Relaxed structures from a DFT study of these cases:
- the reaction ZnCl2(N2H4)* + N2H4(g) → ZnCl2(N2H4)2* at a top Zn atom (originally bonded to 3 O) on bare wurtzite ZnO(10-10)
- the reaction ZnCl2(N2H4)2* + 2 H* (on O) → Zn vacancy holding 2 H + ZnCl2(N2H4)2(g) at a top Zn atom (originally bonded to 3 O) on bare wurtzite ZnO(10-10)
- the reaction Zn* + 2 HCl(g) + 2 N2H4(g) → Zn vacancy holding 2 H + ZnCl2(N2H4)2(g) at a top Zn atom (originally bonded to 3 O) on bare wurtzite ZnO(10-10)
- the etch reaction ZnO(s) + 2 HCl(g) + 2 N2H4(g) → ZnCl2(N2H4)2(g) + H2O(g) of bulk ZnO (P63mc)
- a top Zn atom (originally bonded to 3 O) carrying 2 Cl and 1 N2H4 (the surface has 2 H on its O atoms) on bare wurtzite ZnO(10-10)
- a top Zn atom (originally bonded to 3 O) carrying 2 Cl and 2 N2H4 (the surface has 2 H on its O atoms) on bare wurtzite ZnO(10-10)

They can include metastable forms and reference structures, such as a clean host or a free molecule. Learned potentials proposed many of the starting structures, and made any amorphous part.

A slab (Cl2H10N4O64Zn64), relaxed in r2SCAN+rVV10 with the first 64 atoms held:
144
Lattice="12.232 0 0 -5.4269 10.9622 0 0 0 30" pbc="T T F"
O 2.527 0.332 6
O 8.643 0.332 6
O 4.228 3.072 6
O 10.344 3.072 6
O -0.187 5.813 6
O 5.929 5.813 6
O 1.514 8.554 6
O 7.63 8.554 6
Zn 0.992 1.289 6.344
Zn 7.108 1.289 6.344
Zn 2.693 4.03 6.344
Zn 8.809 4.03 6.344
Zn -1.722 6.77 6.344
Zn 4.394 6.77 6.344
Zn -0.02 9.511 6.344
Zn 6.096 9.511 6.344
Zn 3.892 1.382 6.815
Zn 10.008 1.382 6.815
Zn -0.522 4.123 6.815
Zn 5.593 4.123 6.815
Zn 1.179 6.863 6.815
Zn 7.295 6.863 6.815
Zn -3.236 9.604 6.815
Zn 2.88 9.604 6.815
O 5.562 0.35 6.964
O 11.678 0.35 6.964
O 1.147 3.091 6.964
O 7.263 3.091 6.964
O 2.848 5.832 6.964
O 8.964 5.832 6.964
O -1.566 8.572 6.964
O 4.55 8.572 6.964
O 3.349 1.715 8.765
O 9.465 1.715 8.765
O -1.066 4.455 8.765
O 5.05 4.455 8.765
O 0.635 7.196 8.765
O 6.751 7.196 8.765
O -3.779 9.936 8.765
O 2.336 9.936 8.765
Zn 6.102 0.01 8.878
Zn 12.218 0.01 8.878
Zn 1.687 2.75 8.878
Zn 7.803 2.75 8.878
Zn 3.389 5.491 8.878
Zn 9.505 5.491 8.878
Zn -1.026 8.231 8.878
Zn 5.09 8.231 8.878
Zn 3.021 0.02 9.675
Zn 9.136 0.02 9.675
Zn 4.722 2.76 9.675
Zn 10.838 2.76 9.675
Zn 0.307 5.501 9.675
Zn 6.423 5.501 9.675
Zn 2.008 8.242 9.675
Zn 8.124 8.242 9.675
O 0.285 1.722 9.758
O 6.401 1.722 9.758
O 1.986 4.463 9.758
O 8.102 4.463 9.758
O -2.428 7.203 9.758
O 3.688 7.203 9.758
O -0.727 9.944 9.758
O 5.389 9.944 9.758
O 10.305 3.079 11.546
O 5.902 5.836 11.532
O 1.437 8.575 11.547
O 2.502 0.262 11.613
O 8.618 0.387 11.555
Zn 0.86 1.351 11.621
Zn 6.925 1.408 11.634
O 4.225 3.101 11.573
Zn 2.545 4.133 11.639
Zn 8.625 4.104 11.61
O -0.213 5.826 11.559
Zn -1.877 6.886 11.62
Zn 4.228 6.852 11.628
O 7.648 8.604 11.585
Zn -0.247 9.622 11.645
Zn 5.95 9.595 11.619
Zn 3.88 1.369 12.436
Zn -0.509 4.085 12.418
Zn 1.199 6.854 12.425
Zn 2.833 9.634 12.393
O 5.564 0.348 12.547
Zn 10.052 1.38 12.461
O 1.158 3.068 12.514
Zn 5.587 4.187 12.506
O 8.969 5.821 12.495
Zn 7.3 6.889 12.464
O 4.493 8.6 12.461
O 11.71 0.322 12.556
O 7.24 3.108 12.551
O 2.86 5.823 12.585
O -1.599 8.553 12.599
Zn -3.292 9.579 12.722
O 6.643 7.102 14.227
O 9.476 1.723 14.335
O 3.351 1.799 14.306
O -1.068 4.429 14.292
Zn 9.438 5.361 14.299
O 0.631 7.227 14.33
Zn 5.041 8.194 14.322
O 2.341 9.941 14.324
Zn 7.772 2.7 14.434
Zn 1.641 2.772 14.446
O 5.1 4.505 14.437
Zn -0.971 8.371 14.443
Zn 6.11 0.034 14.483
Zn -5.4 10.921 14.45
Zn 3.397 5.493 14.552
O -3.684 9.94 14.679
Zn 4.911 2.688 14.927
Zn 0.44 5.415 14.921
Zn 3.899 10.884 14.912
Zn 2.186 8.145 14.964
Zn 3.24 0.125 15.279
O 0.269 1.707 15.3
O 6.421 1.712 15.346
Zn -1.324 2.713 15.261
O 8.147 4.38 15.336
O 1.972 4.454 15.325
Zn 6.581 5.497 15.275
O 5.409 9.885 15.263
O -0.667 9.979 15.345
O 3.724 7.211 15.363
H 6.827 7.857 15.567
Cl -2.267 7.006 15.835
H 9.042 3.882 16.328
H 0.725 0.904 16.644
N 6.809 8.016 16.617
Zn -3.836 9.237 16.62
O 9.849 3.41 16.848
H 5.932 8.504 16.794
N 6.745 6.649 17.113
N 2.637 0.747 17.212
N 1.268 0.28 17.3
H -1.945 4.101 17.354
H 2.698 1.733 17.459
H 7.605 6.472 17.629
H 5.978 6.584 17.775
H 3.18 0.185 17.873
H 0.934 0.36 18.258
Cl -2.65 8.869 18.514

A slab (Cl2H10N4O64Zn64), relaxed in r2SCAN+rVV10 with the first 64 atoms held:
144
Lattice="12.232 0 0 -5.4269 10.9622 0 0 0 30" pbc="T T F"
O 2.527 0.332 6
O 8.643 0.332 6
O 4.228 3.072 6
O 10.344 3.072 6
O -0.187 5.813 6
O 5.929 5.813 6
O 1.514 8.554 6
O 7.63 8.554 6
Zn 0.992 1.289 6.344
Zn 7.108 1.289 6.344
Zn 2.693 4.03 6.344
Zn 8.809 4.03 6.344
Zn -1.722 6.77 6.344
Zn 4.394 6.77 6.344
Zn -0.02 9.511 6.344
Zn 6.096 9.511 6.344
Zn 3.892 1.382 6.815
Zn 10.008 1.382 6.815
Zn -0.522 4.123 6.815
Zn 5.593 4.123 6.815
Zn 1.179 6.863 6.815
Zn 7.295 6.863 6.815
Zn -3.236 9.604 6.815
Zn 2.88 9.604 6.815
O 5.562 0.35 6.964
O 11.678 0.35 6.964
O 1.147 3.091 6.964
O 7.263 3.091 6.964
O 2.848 5.832 6.964
O 8.964 5.832 6.964
O -1.566 8.572 6.964
O 4.55 8.572 6.964
O 3.349 1.715 8.765
O 9.465 1.715 8.765
O -1.066 4.455 8.765
O 5.05 4.455 8.765
O 0.635 7.196 8.765
O 6.751 7.196 8.765
O -3.779 9.936 8.765
O 2.336 9.936 8.765
Zn 6.102 0.01 8.878
Zn 12.218 0.01 8.878
Zn 1.687 2.75 8.878
Zn 7.803 2.75 8.878
Zn 3.389 5.491 8.878
Zn 9.505 5.491 8.878
Zn -1.026 8.231 8.878
Zn 5.09 8.231 8.878
Zn 3.021 0.02 9.675
Zn 9.136 0.02 9.675
Zn 4.722 2.76 9.675
Zn 10.838 2.76 9.675
Zn 0.307 5.501 9.675
Zn 6.423 5.501 9.675
Zn 2.008 8.242 9.675
Zn 8.124 8.242 9.675
O 0.285 1.722 9.758
O 6.401 1.722 9.758
O 1.986 4.463 9.758
O 8.102 4.463 9.758
O -2.428 7.203 9.758
O 3.688 7.203 9.758
O -0.727 9.944 9.758
O 5.389 9.944 9.758
O 10.3 3.111 11.548
O 2.507 0.315 11.555
O 8.601 0.371 11.556
Zn 0.85 1.37 11.628
Zn 6.913 1.401 11.638
O 4.205 3.081 11.572
Zn 2.526 4.12 11.646
Zn 8.623 4.141 11.621
O -0.214 5.807 11.57
O 5.919 5.837 11.551
Zn -1.879 6.864 11.616
Zn 4.242 6.856 11.629
O 1.457 8.57 11.558
O 7.609 8.564 11.551
Zn -0.219 9.631 11.637
Zn 5.943 9.601 11.621
Zn 10.01 1.409 12.444
Zn 1.183 6.85 12.433
Zn 2.859 9.618 12.412
O 11.657 0.355 12.509
Zn 3.862 1.362 12.478
Zn -0.525 4.087 12.474
Zn 5.588 4.155 12.468
Zn 7.288 6.905 12.536
O 4.523 8.583 12.517
O 5.56 0.347 12.573
O 1.147 3.07 12.563
O 7.259 3.101 12.553
O 2.854 5.831 12.567
O 8.974 5.841 12.555
O -1.572 8.539 12.568
Zn -3.278 9.581 12.557
O 9.507 1.708 14.347
O 6.706 7.08 14.341
O 2.362 9.92 14.347
O -3.734 10.044 14.343
Zn 0.005 0.035 14.388
O 3.349 1.74 14.37
Zn 7.809 2.696 14.432
O 5.059 4.429 14.377
O -1.1 4.457 14.359
Zn 9.417 5.4 14.374
O 0.616 7.212 14.358
Zn 5.131 8.206 14.378
Zn -0.965 8.39 14.409
Zn 6.125 0.023 14.51
Zn 1.655 2.739 14.504
Zn 3.399 5.472 14.498
Zn 3.934 10.86 14.914
Zn 4.915 2.622 14.951
Zn 0.446 5.393 14.965
Zn 2.201 8.115 14.962
Zn 6.527 5.381 15.234
Zn -2.257 10.94 15.218
Zn -1.292 2.703 15.31
O 1.994 4.456 15.319
O 5.459 9.895 15.327
O 0.292 1.692 15.397
O 6.468 1.706 15.36
O 8.147 4.378 15.369
O 3.751 7.184 15.368
O -0.654 9.961 15.367
H 6.791 7.667 15.886
H -4.19 9.706 15.888
Cl -2.334 7.136 15.993
H 9.051 3.866 16.389
H 1.42 0.96 16.753
H 4.895 6.5 16.792
O 9.882 3.439 16.874
N 6.566 7.608 16.918
N -4.222 9.932 16.924
N 2.031 0.159 16.995
N 5.89 6.33 17.013
H 5.887 8.353 17.08
H 7.04 10.196 17.102
H 9.557 2.845 17.555
Zn -3.82 8.079 17.682
H 2.413 0.247 17.93
H 6.002 5.965 17.952
Cl -3.225 7.567 19.662

A slab (Cl2H10N4O64Zn64), relaxed in r2SCAN+rVV10 with the first 64 atoms held:
144
Lattice="12.232 0 0 -5.4269 10.9622 0 0 0 30" pbc="T T F"
O 2.527 0.332 6
O 8.643 0.332 6
O 4.228 3.072 6
O 10.344 3.072 6
O -0.187 5.813 6
O 5.929 5.813 6
O 1.514 8.554 6
O 7.63 8.554 6
Zn 0.992 1.289 6.344
Zn 7.108 1.289 6.344
Zn 2.693 4.03 6.344
Zn 8.809 4.03 6.344
Zn -1.722 6.77 6.344
Zn 4.394 6.77 6.344
Zn -0.02 9.511 6.344
Zn 6.096 9.511 6.344
Zn 3.892 1.382 6.815
Zn 10.008 1.382 6.815
Zn -0.522 4.123 6.815
Zn 5.593 4.123 6.815
Zn 1.179 6.863 6.815
Zn 7.295 6.863 6.815
Zn -3.236 9.604 6.815
Zn 2.88 9.604 6.815
O 5.562 0.35 6.964
O 11.678 0.35 6.964
O 1.147 3.091 6.964
O 7.263 3.091 6.964
O 2.848 5.832 6.964
O 8.964 5.832 6.964
O -1.566 8.572 6.964
O 4.55 8.572 6.964
O 3.349 1.715 8.765
O 9.465 1.715 8.765
O -1.066 4.455 8.765
O 5.05 4.455 8.765
O 0.635 7.196 8.765
O 6.751 7.196 8.765
O -3.779 9.936 8.765
O 2.336 9.936 8.765
Zn 6.102 0.01 8.878
Zn 12.218 0.01 8.878
Zn 1.687 2.75 8.878
Zn 7.803 2.75 8.878
Zn 3.389 5.491 8.878
Zn 9.505 5.491 8.878
Zn -1.026 8.231 8.878
Zn 5.09 8.231 8.878
Zn 3.021 0.02 9.675
Zn 9.136 0.02 9.675
Zn 4.722 2.76 9.675
Zn 10.838 2.76 9.675
Zn 0.307 5.501 9.675
Zn 6.423 5.501 9.675
Zn 2.008 8.242 9.675
Zn 8.124 8.242 9.675
O 0.285 1.722 9.758
O 6.401 1.722 9.758
O 1.986 4.463 9.758
O 8.102 4.463 9.758
O -2.428 7.203 9.758
O 3.688 7.203 9.758
O -0.727 9.944 9.758
O 5.389 9.944 9.758
O 10.305 3.081 11.546
O 5.903 5.839 11.532
O 1.434 8.568 11.548
O 2.504 0.266 11.612
O 8.615 0.382 11.552
Zn 0.861 1.354 11.622
Zn 6.927 1.407 11.631
O 4.223 3.103 11.572
Zn 2.541 4.133 11.64
Zn 8.628 4.108 11.61
O -0.216 5.821 11.562
Zn -1.876 6.888 11.621
Zn 4.226 6.852 11.629
O 7.651 8.603 11.586
Zn -0.244 9.625 11.645
Zn 5.953 9.591 11.617
Zn 3.881 1.371 12.435
Zn 10.056 1.375 12.447
Zn -0.515 4.087 12.433
Zn 1.193 6.847 12.434
Zn 2.832 9.626 12.387
O 5.566 0.352 12.549
O 1.153 3.069 12.516
O 7.237 3.11 12.543
Zn 5.583 4.19 12.504
O 8.971 5.822 12.5
Zn 7.302 6.889 12.465
O 4.496 8.599 12.465
O 11.712 0.318 12.552
O 2.86 5.823 12.586
O -1.596 8.555 12.598
Zn -3.288 9.581 12.72
O 6.648 7.102 14.23
O 9.472 1.705 14.317
O 3.358 1.809 14.304
O -1.08 4.424 14.31
Zn 9.437 5.378 14.31
O 0.622 7.216 14.338
Zn 5.045 8.188 14.327
O 2.337 9.93 14.319
Zn 7.78 2.7 14.413
Zn 1.64 2.774 14.448
O 5.101 4.503 14.438
Zn -0.969 8.379 14.444
Zn -5.398 10.919 14.446
Zn 6.119 0.041 14.484
Zn 3.393 5.489 14.553
O -3.679 9.95 14.675
Zn 4.923 2.685 14.931
Zn 3.906 10.863 14.882
Zn 0.423 5.41 14.959
Zn 2.18 8.134 14.963
Zn 3.244 0.134 15.276
O 0.263 1.706 15.292
Zn -1.333 2.707 15.258
O 8.147 4.377 15.331
O 1.969 4.455 15.328
Zn 6.578 5.496 15.275
O 5.417 9.881 15.269
O -0.663 9.99 15.341
O 6.44 1.717 15.358
O 3.723 7.209 15.359
H 6.848 7.856 15.571
Cl -2.278 7.033 15.826
H 9.015 3.861 16.312
H 0.721 0.915 16.633
N 6.842 8.009 16.623
Zn -3.82 9.251 16.621
O 9.826 3.389 16.839
H 5.952 8.467 16.812
N 6.817 6.636 17.11
N 2.633 0.773 17.202
N 1.268 0.296 17.293
H 2.686 1.761 17.441
H 9.436 2.716 17.403
H 7.722 6.453 17.541
H 6.118 6.57 17.842
H 3.179 0.218 17.868
H 0.936 0.377 18.251
Cl -2.616 8.917 18.511

A slab (Cl2H10N4O64Zn64), relaxed in r2SCAN+rVV10 with the first 64 atoms held:
144
Lattice="12.232 0 0 -5.4269 10.9622 0 0 0 30" pbc="T T F"
O 2.527 0.332 6
O 8.643 0.332 6
O 4.228 3.072 6
O 10.344 3.072 6
O -0.187 5.813 6
O 5.929 5.813 6
O 1.514 8.554 6
O 7.63 8.554 6
Zn 0.992 1.289 6.344
Zn 7.108 1.289 6.344
Zn 2.693 4.03 6.344
Zn 8.809 4.03 6.344
Zn -1.722 6.77 6.344
Zn 4.394 6.77 6.344
Zn -0.02 9.511 6.344
Zn 6.096 9.511 6.344
Zn 3.892 1.382 6.815
Zn 10.008 1.382 6.815
Zn -0.522 4.123 6.815
Zn 5.593 4.123 6.815
Zn 1.179 6.863 6.815
Zn 7.295 6.863 6.815
Zn -3.236 9.604 6.815
Zn 2.88 9.604 6.815
O 5.562 0.35 6.964
O 11.678 0.35 6.964
O 1.147 3.091 6.964
O 7.263 3.091 6.964
O 2.848 5.832 6.964
O 8.964 5.832 6.964
O -1.566 8.572 6.964
O 4.55 8.572 6.964
O 3.349 1.715 8.765
O 9.465 1.715 8.765
O -1.066 4.455 8.765
O 5.05 4.455 8.765
O 0.635 7.196 8.765
O 6.751 7.196 8.765
O -3.779 9.936 8.765
O 2.336 9.936 8.765
Zn 6.102 0.01 8.878
Zn 12.218 0.01 8.878
Zn 1.687 2.75 8.878
Zn 7.803 2.75 8.878
Zn 3.389 5.491 8.878
Zn 9.505 5.491 8.878
Zn -1.026 8.231 8.878
Zn 5.09 8.231 8.878
Zn 3.021 0.02 9.675
Zn 9.136 0.02 9.675
Zn 4.722 2.76 9.675
Zn 10.838 2.76 9.675
Zn 0.307 5.501 9.675
Zn 6.423 5.501 9.675
Zn 2.008 8.242 9.675
Zn 8.124 8.242 9.675
O 0.285 1.722 9.758
O 6.401 1.722 9.758
O 1.986 4.463 9.758
O 8.102 4.463 9.758
O -2.428 7.203 9.758
O 3.688 7.203 9.758
O -0.727 9.944 9.758
O 5.389 9.944 9.758
O 8.579 0.351 11.524
O 10.301 3.088 11.528
O 5.911 5.86 11.533
O 2.518 0.283 11.61
Zn 0.864 1.371 11.614
Zn 6.935 1.414 11.635
O 4.217 3.122 11.555
Zn 8.61 4.088 11.627
Zn 2.535 4.152 11.635
O -0.217 5.819 11.592
Zn -1.89 6.866 11.623
Zn 4.225 6.863 11.635
O 1.476 8.592 11.587
O 7.659 8.58 11.583
Zn -0.207 9.617 11.624
Zn 5.946 9.553 11.607
Zn 10.054 1.331 12.38
Zn 3.898 1.398 12.405
Zn 1.197 6.862 12.441
O 11.729 0.295 12.488
O 1.137 3.095 12.485
Zn -0.559 4.077 12.479
Zn 5.577 4.209 12.494
O 8.995 5.797 12.543
Zn 7.323 6.87 12.494
O 4.492 8.595 12.477
Zn 2.866 9.669 12.509
O 5.561 0.332 12.584
O 7.199 3.107 12.554
O 2.851 5.834 12.586
O -1.592 8.575 12.585
Zn -3.301 9.595 12.673
O 9.413 1.695 14.135
O 6.658 7.163 14.243
O 3.386 1.894 14.257
Zn 6.233 0.107 14.431
Zn 1.608 2.829 14.401
O -1.087 4.322 14.409
O 5.068 4.547 14.409
Zn 9.407 5.236 14.365
O 0.63 7.252 14.377
Zn 5.037 8.238 14.355
Zn -1.024 8.293 14.385
Zn 6.777 10.893 14.38
Zn 7.799 2.709 14.466
O 2.414 10 14.469
Zn 3.363 5.507 14.556
O -3.655 9.956 14.647
Zn 4.958 2.751 14.933
Zn 0.376 5.421 14.977
Zn 2.22 8.175 14.979
Zn 3.071 0.295 15.205
O 0.289 1.68 15.185
Zn 6.566 5.524 15.239
Zn 9.361 0.122 15.342
Zn 10.798 2.539 15.286
O 1.939 4.476 15.336
O 5.414 9.895 15.269
O -0.73 10.033 15.326
O 6.403 1.714 15.41
O 8.069 4.373 15.359
O 3.73 7.206 15.37
H 6.953 7.879 15.548
Cl -2.227 6.984 15.827
H -0.657 9.839 16.277
H 0.563 0.881 16.541
N 6.946 8.046 16.613
Zn -3.799 9.349 16.617
O 9.875 1.506 16.753
H 6.049 8.513 16.759
N 2.446 1.007 17.097
H 9.112 1.985 17.092
N 6.872 6.67 17.091
H 2.34 2.018 17.175
N 1.156 0.355 17.253
H 7.798 6.403 17.417
H 3.062 0.642 17.823
H 6.246 6.638 17.888
Cl -2.061 9.278 18.109
H 0.795 0.512 18.191

A slab (Cl2H10N4O64Zn64), relaxed in r2SCAN+rVV10 with the first 64 atoms held:
144
Lattice="12.232 0 0 -5.4269 10.9622 0 0 0 30" pbc="T T F"
O 2.527 0.332 6
O 8.643 0.332 6
O 4.228 3.072 6
O 10.344 3.072 6
O -0.187 5.813 6
O 5.929 5.813 6
O 1.514 8.554 6
O 7.63 8.554 6
Zn 0.992 1.289 6.344
Zn 7.108 1.289 6.344
Zn 2.693 4.03 6.344
Zn 8.809 4.03 6.344
Zn -1.722 6.77 6.344
Zn 4.394 6.77 6.344
Zn -0.02 9.511 6.344
Zn 6.096 9.511 6.344
Zn 3.892 1.382 6.815
Zn 10.008 1.382 6.815
Zn -0.522 4.123 6.815
Zn 5.593 4.123 6.815
Zn 1.179 6.863 6.815
Zn 7.295 6.863 6.815
Zn -3.236 9.604 6.815
Zn 2.88 9.604 6.815
O 5.562 0.35 6.964
O 11.678 0.35 6.964
O 1.147 3.091 6.964
O 7.263 3.091 6.964
O 2.848 5.832 6.964
O 8.964 5.832 6.964
O -1.566 8.572 6.964
O 4.55 8.572 6.964
O 3.349 1.715 8.765
O 9.465 1.715 8.765
O -1.066 4.455 8.765
O 5.05 4.455 8.765
O 0.635 7.196 8.765
O 6.751 7.196 8.765
O -3.779 9.936 8.765
O 2.336 9.936 8.765
Zn 6.102 0.01 8.878
Zn 12.218 0.01 8.878
Zn 1.687 2.75 8.878
Zn 7.803 2.75 8.878
Zn 3.389 5.491 8.878
Zn 9.505 5.491 8.878
Zn -1.026 8.231 8.878
Zn 5.09 8.231 8.878
Zn 3.021 0.02 9.675
Zn 9.136 0.02 9.675
Zn 4.722 2.76 9.675
Zn 10.838 2.76 9.675
Zn 0.307 5.501 9.675
Zn 6.423 5.501 9.675
Zn 2.008 8.242 9.675
Zn 8.124 8.242 9.675
O 0.285 1.722 9.758
O 6.401 1.722 9.758
O 1.986 4.463 9.758
O 8.102 4.463 9.758
O -2.428 7.203 9.758
O 3.688 7.203 9.758
O -0.727 9.944 9.758
O 5.389 9.944 9.758
O 7.588 8.575 11.54
O 2.487 0.389 11.551
O 8.611 0.372 11.557
Zn 6.912 1.407 11.65
O 4.203 3.07 11.604
O 10.349 3.092 11.583
Zn 2.522 4.116 11.649
Zn 8.645 4.092 11.634
O -0.205 5.814 11.556
O 5.872 5.811 11.552
Zn -1.874 6.841 11.603
Zn 4.201 6.852 11.63
O 1.49 8.556 11.567
Zn -0.165 9.631 11.624
Zn 5.928 9.625 11.633
Zn 0.8 1.418 11.658
Zn 7.326 6.822 12.341
O -1.58 8.571 12.438
Zn -3.224 9.616 12.363
Zn 2.875 9.621 12.42
Zn 3.86 1.363 12.54
Zn 10.02 1.382 12.457
Zn 5.592 4.134 12.516
Zn -0.51 4.152 12.529
O 8.977 5.811 12.49
Zn 1.163 6.839 12.475
O 4.538 8.568 12.517
O 5.551 0.347 12.563
O 11.683 0.331 12.589
O 1.147 3.094 12.596
O 7.257 3.091 12.561
O 2.841 5.823 12.57
O 6.762 7.155 14.23
O 0.551 7.237 14.338
Zn -1.177 8.252 14.334
O 2.393 9.949 14.348
O -3.675 9.977 14.281
O 9.466 1.714 14.373
O 5.041 4.485 14.432
O -1.125 4.567 14.406
Zn 9.396 5.59 14.445
Zn 5.06 8.218 14.394
Zn 0.024 0 14.536
O 3.324 1.647 14.482
Zn 7.79 2.783 14.515
Zn 3.324 5.476 14.518
Zn 0.68 10.957 14.492
Zn 1.677 2.782 14.562
H 7.617 7.466 14.614
H -3.604 9.069 14.659
Zn 2.139 8.131 14.891
Zn -1.247 2.742 14.952
Zn 4.881 2.655 14.973
Zn 3.957 10.868 14.966
O -2.839 7.462 15.055
O 0.258 1.724 15.302
O 6.425 1.695 15.307
O 8.098 4.489 15.284
Zn 0.335 5.532 15.311
Zn 6.49 5.457 15.326
O 3.704 7.207 15.319
O -0.632 9.825 15.287
O 5.474 9.847 15.339
O 1.917 4.504 15.351
Zn -2.214 10.881 15.414
H 6.414 8.487 16.456
H -0.325 8.314 16.634
Zn -3.033 7.727 16.957
N 6.241 6.555 17.084
N 6.91 7.847 17.094
N -0.266 6.325 17.203
H 5.252 6.67 17.307
N -0.78 7.675 17.296
Cl -3.083 10.095 17.439
H -1.004 5.746 17.618
H 6.715 6.014 17.81
H 0.558 6.217 17.792
H 6.804 8.256 18.021
H -0.654 8.035 18.238
Cl 9.069 6.125 18.571

A slab (Cl2H10N4O64Zn64), relaxed in r2SCAN+rVV10 with the first 64 atoms held:
144
Lattice="12.232 0 0 -5.4269 10.9622 0 0 0 30" pbc="T T F"
O 2.527 0.332 6
O 8.643 0.332 6
O 4.228 3.072 6
O 10.344 3.072 6
O -0.187 5.813 6
O 5.929 5.813 6
O 1.514 8.554 6
O 7.63 8.554 6
Zn 0.992 1.289 6.344
Zn 7.108 1.289 6.344
Zn 2.693 4.03 6.344
Zn 8.809 4.03 6.344
Zn -1.722 6.77 6.344
Zn 4.394 6.77 6.344
Zn -0.02 9.511 6.344
Zn 6.096 9.511 6.344
Zn 3.892 1.382 6.815
Zn 10.008 1.382 6.815
Zn -0.522 4.123 6.815
Zn 5.593 4.123 6.815
Zn 1.179 6.863 6.815
Zn 7.295 6.863 6.815
Zn -3.236 9.604 6.815
Zn 2.88 9.604 6.815
O 5.562 0.35 6.964
O 11.678 0.35 6.964
O 1.147 3.091 6.964
O 7.263 3.091 6.964
O 2.848 5.832 6.964
O 8.964 5.832 6.964
O -1.566 8.572 6.964
O 4.55 8.572 6.964
O 3.349 1.715 8.765
O 9.465 1.715 8.765
O -1.066 4.455 8.765
O 5.05 4.455 8.765
O 0.635 7.196 8.765
O 6.751 7.196 8.765
O -3.779 9.936 8.765
O 2.336 9.936 8.765
Zn 6.102 0.01 8.878
Zn 12.218 0.01 8.878
Zn 1.687 2.75 8.878
Zn 7.803 2.75 8.878
Zn 3.389 5.491 8.878
Zn 9.505 5.491 8.878
Zn -1.026 8.231 8.878
Zn 5.09 8.231 8.878
Zn 3.021 0.02 9.675
Zn 9.136 0.02 9.675
Zn 4.722 2.76 9.675
Zn 10.838 2.76 9.675
Zn 0.307 5.501 9.675
Zn 6.423 5.501 9.675
Zn 2.008 8.242 9.675
Zn 8.124 8.242 9.675
O 0.285 1.722 9.758
O 6.401 1.722 9.758
O 1.986 4.463 9.758
O 8.102 4.463 9.758
O -2.428 7.203 9.758
O 3.688 7.203 9.758
O -0.727 9.944 9.758
O 5.389 9.944 9.758
O 7.576 8.598 11.52
O 2.497 0.32 11.571
O 8.622 0.392 11.577
Zn 0.816 1.361 11.641
Zn 6.908 1.39 11.648
O 4.226 3.055 11.615
O 10.345 3.104 11.576
Zn 2.541 4.096 11.637
Zn 8.641 4.078 11.602
O -0.193 5.806 11.561
O 5.877 5.82 11.557
Zn -1.836 6.87 11.591
Zn 4.217 6.888 11.639
O 1.483 8.57 11.56
Zn -0.183 9.637 11.621
Zn 5.902 9.632 11.646
Zn 7.299 6.875 12.336
O 8.949 5.842 12.41
Zn 1.229 6.821 12.421
Zn 2.845 9.646 12.449
Zn 3.854 1.342 12.528
Zn 10.034 1.417 12.509
O 7.246 3.095 12.539
Zn -0.465 4.102 12.506
Zn 5.587 4.152 12.523
O 2.888 5.792 12.549
O -1.567 8.57 12.497
O 4.504 8.593 12.545
Zn -3.278 9.585 12.511
O 5.555 0.337 12.597
O 11.671 0.342 12.581
O 1.178 3.047 12.557
Zn 9.492 5.423 14.209
O 6.734 7.294 14.219
O 0.686 7.194 14.294
Zn -0.886 8.309 14.311
O 9.467 1.814 14.407
O -1.025 4.533 14.371
O -3.835 9.69 14.368
O 2.312 9.982 14.382
O 3.314 1.594 14.468
Zn 1.634 2.703 14.516
Zn 7.728 2.757 14.457
O 5.14 4.533 14.473
Zn 3.377 5.472 14.504
H 7.325 8.013 14.528
Zn 4.995 8.302 14.486
Zn -5.392 10.912 14.515
Zn 6.031 0.038 14.562
H -3.113 7.941 14.888
Zn 3.875 10.96 14.946
Zn 4.8 2.699 14.985
Zn 2.191 8.161 14.972
O -2.454 7.239 15.084
O 8.115 4.508 15.178
Zn 0.48 5.476 15.231
Zn -2.441 10.743 15.215
O 0.252 1.675 15.344
O 6.37 1.752 15.348
Zn -1.278 2.784 15.272
O 2.019 4.402 15.293
Zn 6.571 5.615 15.294
O 3.716 7.174 15.323
O 5.372 9.958 15.336
O -0.727 9.872 15.385
H 8.78 4.507 16.562
Zn -2.495 6.785 17.007
H -1.309 9.097 16.953
H -4.003 9.427 17.001
N -1.706 3.691 17.229
N -3.11 9.887 17.18
Cl 7.313 6.833 17.323
N 9.475 4.689 17.359
Cl -0.11 6.451 17.358
H -0.835 4.142 17.516
N -2.139 8.859 17.537
H 10.35 2.929 17.878
H -3.247 10.521 17.96
H 9.007 4.587 18.255
H -1.881 8.958 18.513
